Relaxed crystal structures

PbI2 (Pn-3m), relaxed in r2SCAN+rVV10:
{"group": "Pn-3m", "origin": 1, "cell": {"a": 7.029}, "sites": [["Pb", "2a", 0, 0, 0], ["I", "4b", 0.25, 0.25, 0.25]]}

PbI2 (P3m1), relaxed in r2SCAN+rVV10:
{"group": "P3m1", "cell": {"a": 4.561, "c": 35.348}, "sites": [["Pb", "1c", "2/3", "1/3", 0.1], ["Pb", "1b", "1/3", "2/3", 0.3006], ["Pb", "1a", 0, 0, 0.5005], ["Pb", "1c", "2/3", "1/3", 0.7003], ["Pb", "1a", 0, 0, 0.9002], ["I", "1a", 0, 0, 0.0468], ["I", "1b", "1/3", "2/3", 0.1532], ["I", "1c", "2/3", "1/3", 0.2474], ["I", "1a", 0, 0, 0.3539], ["I", "1c", "2/3", "1/3", 0.4473], ["I", "1b", "1/3", "2/3", 0.5537], ["I", "1a", 0, 0, 0.6471], ["I", "1b", "1/3", "2/3", 0.7535], ["I", "1c", "2/3", "1/3", 0.8469], ["I", "1b", "1/3", "2/3", 0.9534]]}

PbI2 (P-3m1), relaxed in r2SCAN+rVV10:
{"group": "P-3m1", "cell": {"a": 4.56, "c": 21.229}, "sites": [["Pb", "1a", 0, 0, 0], ["Pb", "2d", "1/3", "2/3", 0.6671], ["I", "2d", "1/3", "2/3", 0.0886], ["I", "2c", 0, 0, 0.2443], ["I", "2d", "1/3", "2/3", 0.4215]]}
